Relaxed structures from a DFT study of NH3 adsorbed on W(110), with half a layer of O in threefold hollows (2×1)

They can include metastable forms and reference structures, such as a clean host or a free molecule. Learned potentials proposed many of the starting structures, and made any amorphous part.

A slab (H3NO8W64), relaxed in r2SCAN+rVV10 with the first 32 atoms held:
76
Lattice="10.9511 0 0 -3.6504 10.3248 0 0 0 25" pbc="T T F"
W 0.913 1.291 5
W 3.65 1.291 5
W 6.388 1.291 5
W 9.126 1.291 5
W 0 3.872 5
W 2.738 3.872 5
W 5.476 3.872 5
W 8.213 3.872 5
W -0.913 6.453 5
W 1.825 6.453 5
W 4.563 6.453 5
W 7.301 6.453 5
W -1.825 9.034 5
W 0.913 9.034 5
W 3.65 9.034 5
W 6.388 9.034 5
W 0 0 7.235
W 2.738 0 7.235
W 5.476 0 7.235
W 8.213 0 7.235
W -0.913 2.581 7.235
W 1.825 2.581 7.235
W 4.563 2.581 7.235
W 7.301 2.581 7.235
W -1.825 5.162 7.235
W 0.913 5.162 7.235
W 3.65 5.162 7.235
W 6.388 5.162 7.235
W -2.738 7.744 7.235
W 0 7.744 7.235
W 2.738 7.744 7.235
W 5.476 7.744 7.235
W 0.9 1.301 9.501
W 3.629 1.308 9.466
W 6.377 1.3 9.494
W 9.107 1.297 9.455
W -0.02 3.893 9.506
W 2.716 3.882 9.46
W 5.464 3.879 9.496
W 8.201 3.888 9.472
W -0.917 6.468 9.499
W 1.808 6.467 9.456
W 4.556 6.462 9.493
W 7.299 6.457 9.47
W -1.833 9.048 9.496
W 3.641 9.043 9.497
W 6.371 9.044 9.457
W 0.898 9.058 9.451
W 9.93 2.645 11.647
W 8.121 7.824 11.648
W 5.373 0.086 11.659
W 10.851 0.077 11.667
W 7.304 2.54 11.697
W 1.827 2.559 11.725
W 4.454 2.665 11.671
W 0.917 5.139 11.707
W 6.369 5.128 11.69
W 3.533 5.246 11.659
W 0.019 7.725 11.693
W 5.495 7.715 11.712
W 2.647 7.83 11.653
W -0.904 10.304 11.718
W 4.58 10.291 11.713
W 8.989 5.199 11.803
O 1.323 0.903 12.866
O 6.809 0.893 12.855
O 0.401 3.482 12.878
O 5.925 3.484 12.873
O -0.369 6.149 12.89
O 4.987 6.058 12.855
O -1.398 8.645 12.853
O 4.073 8.644 12.857
N 8.707 4.888 14.051
H 7.904 4.342 14.351
H -1.395 4.425 14.374
H 8.676 5.797 14.504

A slab (H3NO8W64), relaxed in r2SCAN+rVV10 with the first 32 atoms held:
76
Lattice="10.9511 0 0 -3.6504 10.3248 0 0 0 25" pbc="T T F"
W 0.913 1.291 5
W 3.65 1.291 5
W 6.388 1.291 5
W 9.126 1.291 5
W 0 3.872 5
W 2.738 3.872 5
W 5.476 3.872 5
W 8.213 3.872 5
W -0.913 6.453 5
W 1.825 6.453 5
W 4.563 6.453 5
W 7.301 6.453 5
W -1.825 9.034 5
W 0.913 9.034 5
W 3.65 9.034 5
W 6.388 9.034 5
W 0 0 7.235
W 2.738 0 7.235
W 5.476 0 7.235
W 8.213 0 7.235
W -0.913 2.581 7.235
W 1.825 2.581 7.235
W 4.563 2.581 7.235
W 7.301 2.581 7.235
W -1.825 5.162 7.235
W 0.913 5.162 7.235
W 3.65 5.162 7.235
W 6.388 5.162 7.235
W -2.738 7.744 7.235
W 0 7.744 7.235
W 2.738 7.744 7.235
W 5.476 7.744 7.235
W 0.9 1.301 9.501
W 3.629 1.308 9.466
W 6.377 1.3 9.494
W 9.107 1.297 9.455
W -0.02 3.893 9.506
W 2.716 3.881 9.46
W 5.464 3.879 9.496
W 8.201 3.888 9.472
W -0.917 6.468 9.499
W 1.808 6.466 9.456
W 4.556 6.462 9.493
W 7.299 6.457 9.47
W -1.833 9.048 9.496
W 3.641 9.043 9.497
W 6.371 9.044 9.457
W 0.898 9.058 9.451
W 9.93 2.645 11.647
W 8.121 7.824 11.647
W 5.373 0.085 11.659
W 10.851 0.077 11.667
W 7.303 2.54 11.697
W 1.827 2.559 11.725
W 4.454 2.665 11.67
W 0.917 5.139 11.707
W 6.368 5.128 11.69
W 3.533 5.245 11.659
W 0.019 7.725 11.694
W 5.495 7.715 11.712
W 2.647 7.83 11.654
W -0.904 10.303 11.718
W 4.58 10.291 11.713
W 8.989 5.198 11.803
O 1.323 0.903 12.866
O 6.809 0.893 12.855
O 0.401 3.482 12.878
O 5.925 3.484 12.873
O -0.369 6.148 12.891
O 4.987 6.058 12.855
O -1.398 8.645 12.854
O 4.073 8.644 12.857
N 8.705 4.889 14.051
H 7.898 4.348 14.352
H -1.401 4.421 14.375
H 8.68 5.798 14.505

A slab (H3NO8W64), relaxed in r2SCAN+rVV10 with the first 32 atoms held:
76
Lattice="10.9511 0 0 -3.6504 10.3248 0 0 0 25" pbc="T T F"
W 0.913 1.291 5
W 3.65 1.291 5
W 6.388 1.291 5
W 9.126 1.291 5
W 0 3.872 5
W 2.738 3.872 5
W 5.476 3.872 5
W 8.213 3.872 5
W -0.913 6.453 5
W 1.825 6.453 5
W 4.563 6.453 5
W 7.301 6.453 5
W -1.825 9.034 5
W 0.913 9.034 5
W 3.65 9.034 5
W 6.388 9.034 5
W 0 0 7.235
W 2.738 0 7.235
W 5.476 0 7.235
W 8.213 0 7.235
W -0.913 2.581 7.235
W 1.825 2.581 7.235
W 4.563 2.581 7.235
W 7.301 2.581 7.235
W -1.825 5.162 7.235
W 0.913 5.162 7.235
W 3.65 5.162 7.235
W 6.388 5.162 7.235
W -2.738 7.744 7.235
W 0 7.744 7.235
W 2.738 7.744 7.235
W 5.476 7.744 7.235
W 0.901 1.3 9.494
W 3.632 1.297 9.455
W 6.375 1.301 9.501
W 9.104 1.307 9.466
W -0.012 3.879 9.496
W 2.725 3.888 9.472
W 5.455 3.893 9.506
W 8.192 3.882 9.46
W -0.92 6.462 9.493
W 1.824 6.457 9.47
W 4.559 6.468 9.499
W 7.284 6.466 9.456
W -1.834 9.043 9.497
W 0.896 9.044 9.457
W 3.643 9.048 9.496
W 6.373 9.058 9.451
W 4.454 2.645 11.647
W 2.645 7.824 11.648
W 5.376 0.076 11.667
W 10.849 0.086 11.659
W 1.828 2.54 11.697
W 7.302 2.559 11.725
W 9.929 2.665 11.67
W 0.893 5.128 11.691
W 6.393 5.138 11.707
W 9.009 5.245 11.659
W 0.019 7.715 11.712
W 5.494 7.725 11.693
W 8.122 7.829 11.654
W -0.896 10.291 11.713
W 4.572 10.303 11.719
W 3.514 5.198 11.804
O 1.333 0.893 12.855
O 6.798 0.903 12.866
O 0.45 3.483 12.873
O 5.877 3.482 12.877
O -0.488 6.058 12.856
O 5.106 6.148 12.89
O -1.403 8.644 12.857
O 4.077 8.644 12.854
N 3.232 4.883 14.052
H 2.425 4.341 14.348
H 4.077 4.417 14.38
H 3.204 5.792 14.506

A slab (H3NO8W64), relaxed in r2SCAN+rVV10 with the first 32 atoms held:
76
Lattice="10.9511 0 0 -3.6504 10.3248 0 0 0 25" pbc="T T F"
W 0.913 1.291 5
W 3.65 1.291 5
W 6.388 1.291 5
W 9.126 1.291 5
W 0 3.872 5
W 2.738 3.872 5
W 5.476 3.872 5
W 8.213 3.872 5
W -0.913 6.453 5
W 1.825 6.453 5
W 4.563 6.453 5
W 7.301 6.453 5
W -1.825 9.034 5
W 0.913 9.034 5
W 3.65 9.034 5
W 6.388 9.034 5
W 0 0 7.235
W 2.738 0 7.235
W 5.476 0 7.235
W 8.213 0 7.235
W -0.913 2.581 7.235
W 1.825 2.581 7.235
W 4.563 2.581 7.235
W 7.301 2.581 7.235
W -1.825 5.162 7.235
W 0.913 5.162 7.235
W 3.65 5.162 7.235
W 6.388 5.162 7.235
W -2.738 7.744 7.235
W 0 7.744 7.235
W 2.738 7.744 7.235
W 5.476 7.744 7.235
W 0.905 1.304 9.496
W 3.636 1.314 9.451
W 6.379 1.299 9.497
W 9.109 1.3 9.457
W -0.013 3.882 9.501
W 2.716 3.889 9.466
W 5.465 3.881 9.494
W 8.195 3.877 9.455
W -0.933 6.474 9.506
W 1.804 6.463 9.46
W 4.551 6.461 9.496
W 7.288 6.47 9.472
W -1.829 9.049 9.499
W 0.896 9.048 9.457
W 3.643 9.043 9.494
W 6.387 9.038 9.47
W 10.859 0.08 11.648
W 9.017 5.225 11.646
W 5.385 0.086 11.654
W 7.317 2.548 11.713
W 1.834 2.56 11.718
W 4.461 2.666 11.659
W 9.939 2.658 11.667
W 0.914 5.14 11.724
W 6.391 5.121 11.697
W 3.541 5.247 11.67
W 0.005 7.72 11.707
W 5.456 7.709 11.691
W 2.621 7.826 11.659
W -0.894 10.306 11.693
W 4.582 10.297 11.713
W 8.077 7.78 11.804
O 1.34 0.901 12.854
O 6.811 0.9 12.857
O 0.41 3.484 12.866
O 5.896 3.474 12.855
O -0.512 6.063 12.877
O 5.013 6.065 12.873
O 4.074 8.639 12.856
O -1.281 8.73 12.891
N 7.801 7.461 14.051
H 6.999 6.914 14.351
H -2.3 6.998 14.373
H 7.771 8.37 14.504

A slab (H3NO8W64), relaxed in rev-vdW-DF2 with the first 32 atoms held:
76
Lattice="10.9873 0 0 -3.6624 10.3589 0 0 0 25.0825" pbc="T T F"
W 0.916 1.295 5.017
W 3.662 1.295 5.017
W 6.409 1.295 5.017
W 9.156 1.295 5.017
W 0 3.885 5.017
W 2.747 3.885 5.017
W 5.494 3.885 5.017
W 8.24 3.885 5.017
W -0.916 6.474 5.017
W 1.831 6.474 5.017
W 4.578 6.474 5.017
W 7.325 6.474 5.017
W -1.831 9.064 5.017
W 0.916 9.064 5.017
W 3.662 9.064 5.017
W 6.409 9.064 5.017
W 0 0 7.259
W 2.747 0 7.259
W 5.494 0 7.259
W 8.24 0 7.259
W -0.916 2.59 7.259
W 1.831 2.59 7.259
W 4.578 2.59 7.259
W 7.325 2.59 7.259
W -1.831 5.179 7.259
W 0.916 5.179 7.259
W 3.662 5.179 7.259
W 6.409 5.179 7.259
W -2.747 7.77 7.259
W 0 7.77 7.259
W 2.747 7.77 7.259
W 5.494 7.77 7.259
W 0.903 1.302 9.524
W 3.649 1.313 9.5
W 6.388 1.316 9.535
W 9.133 1.306 9.489
W -0.008 3.893 9.523
W 2.745 3.89 9.499
W 5.488 3.898 9.529
W 8.223 3.9 9.485
W -0.926 6.483 9.526
W 1.814 6.485 9.486
W 4.569 6.488 9.525
W 7.309 6.5 9.479
W -1.843 9.073 9.523
W 0.896 9.071 9.483
W 3.648 9.074 9.531
W 6.387 9.082 9.494
W 5.38 0.068 11.682
W 10.873 0.092 11.706
W 1.806 2.558 11.723
W 7.323 2.569 11.738
W 9.95 2.68 11.698
W 0.93 5.155 11.744
W 6.423 5.166 11.724
W 3.566 5.263 11.686
W 9.06 5.274 11.69
W 0.011 7.741 11.745
W 5.497 7.752 11.749
W 2.642 7.853 11.704
W 8.133 7.862 11.696
W -0.919 10.323 11.73
W 4.433 2.629 11.841
W 4.574 10.341 11.756
O 1.365 0.909 12.918
O 6.815 0.907 12.922
O 0.426 3.493 12.9
O 6.039 3.586 12.931
O -0.488 6.087 12.901
O 5.008 6.089 12.897
O -1.407 8.669 12.9
O 4.077 8.679 12.91
N 4.169 2.293 14.097
H 3.359 1.736 14.391
H 5.026 1.825 14.42
H 4.133 3.205 14.564

A slab (H3NO8W64), relaxed in vdW-DF2 with the first 32 atoms held:
76
Lattice="11.2424 0 0 -3.7475 10.5994 0 0 0 25.665" pbc="T T F"
W 0.937 1.325 5.133
W 3.747 1.325 5.133
W 6.558 1.325 5.133
W 9.369 1.325 5.133
W 0 3.975 5.133
W 2.811 3.975 5.133
W 5.622 3.975 5.133
W 8.431 3.975 5.133
W -0.937 6.625 5.133
W 1.873 6.625 5.133
W 4.684 6.625 5.133
W 7.495 6.625 5.133
W -1.874 9.274 5.133
W 0.937 9.274 5.133
W 3.747 9.274 5.133
W 6.558 9.274 5.133
W 0 0 7.428
W 2.811 0 7.428
W 5.622 0 7.428
W 8.431 0 7.428
W -0.937 2.65 7.428
W 1.873 2.65 7.428
W 4.684 2.65 7.428
W 7.495 2.65 7.428
W -1.874 5.299 7.428
W 0.937 5.299 7.428
W 3.747 5.299 7.428
W 6.558 5.299 7.428
W -2.811 7.95 7.428
W 0 7.95 7.428
W 2.811 7.95 7.428
W 5.622 7.95 7.428
W 0.927 1.333 9.749
W 3.735 1.345 9.723
W 9.345 1.336 9.71
W -0.006 3.984 9.747
W 2.81 3.98 9.72
W 8.414 3.99 9.707
W 1.857 6.635 9.707
W 7.479 6.651 9.7
W -1.883 9.284 9.748
W 0.917 9.281 9.705
W 6.535 9.293 9.716
W 6.539 1.347 9.76
W 5.617 3.988 9.757
W -0.945 6.633 9.751
W 4.679 6.639 9.75
W 3.735 9.285 9.756
W 5.495 0.067 11.957
W 11.114 0.092 11.979
W 1.864 2.607 11.999
W 7.514 2.62 12.015
W 10.172 2.739 11.97
W 0.971 5.266 12.022
W 6.592 5.278 12.002
W 3.639 5.383 11.962
W 9.263 5.397 11.962
W 0.03 7.911 12.023
W 5.643 7.922 12.028
W 2.694 8.034 11.978
W 8.312 8.043 11.97
W -0.924 10.552 12.009
W 4.698 10.571 12.034
W 4.521 2.687 12.117
O 1.398 0.916 13.196
O 6.975 0.917 13.2
O 0.44 3.562 13.179
O 6.192 3.66 13.208
O -0.495 6.216 13.181
O 5.127 6.217 13.177
O -1.437 8.858 13.179
O 4.175 8.867 13.19
N 4.298 2.358 14.467
H 3.497 1.817 14.792
H 5.152 1.892 14.781
H 4.277 3.271 14.921

A slab (H3NO8W64), relaxed in RPBE with the first 32 atoms held:
76
Lattice="11.0749 0 0 -3.6916 10.4415 0 0 0 25.2825" pbc="T T F"
W 0.923 1.306 5.056
W 3.691 1.306 5.056
W 6.46 1.306 5.056
W 9.229 1.306 5.056
W 0 3.916 5.056
W 2.769 3.916 5.056
W 5.538 3.916 5.056
W 8.306 3.916 5.056
W -0.923 6.526 5.056
W 1.846 6.526 5.056
W 4.615 6.526 5.056
W 7.383 6.526 5.056
W -1.846 9.136 5.056
W 0.923 9.136 5.056
W 3.691 9.136 5.056
W 6.46 9.136 5.056
W 0 0 7.317
W 2.769 0 7.317
W 5.538 0 7.317
W 8.306 0 7.317
W -0.923 2.61 7.317
W 1.846 2.61 7.317
W 4.615 2.61 7.317
W 7.384 2.61 7.317
W -1.846 5.22 7.317
W 0.923 5.22 7.317
W 3.691 5.22 7.317
W 6.46 5.22 7.317
W -2.769 7.831 7.317
W 0 7.831 7.317
W 2.769 7.831 7.317
W 5.538 7.831 7.317
W 0.911 1.312 9.601
W 3.679 1.324 9.58
W 6.439 1.327 9.613
W 9.206 1.316 9.565
W -0.008 3.925 9.599
W 2.768 3.92 9.578
W 5.532 3.928 9.61
W 8.288 3.931 9.562
W -0.933 6.535 9.602
W 1.828 6.537 9.563
W 4.607 6.54 9.602
W 7.367 6.551 9.557
W -1.857 9.146 9.6
W 0.903 9.145 9.562
W 3.678 9.147 9.607
W 6.438 9.154 9.57
W 5.426 0.075 11.777
W 10.962 0.089 11.792
W 1.82 2.575 11.816
W 7.386 2.588 11.831
W 10.033 2.701 11.783
W 0.939 5.194 11.837
W 6.476 5.202 11.821
W 3.598 5.31 11.774
W 9.137 5.316 11.778
W 0.012 7.8 11.839
W 5.542 7.81 11.843
W 2.666 7.916 11.792
W 8.201 7.924 11.785
W -0.927 10.403 11.826
W 4.613 10.418 11.847
W 4.471 2.65 11.943
O 1.376 0.906 13.021
O 6.886 0.907 13.025
O 0.437 3.513 13.005
O 6.105 3.606 13.041
O -0.486 6.128 13.006
O 5.055 6.13 13.004
O -1.412 8.73 13.006
O 4.116 8.739 13.015
N 4.152 2.375 14.258
H 3.357 1.802 14.548
H 5.008 1.949 14.624
H 4.066 3.293 14.7
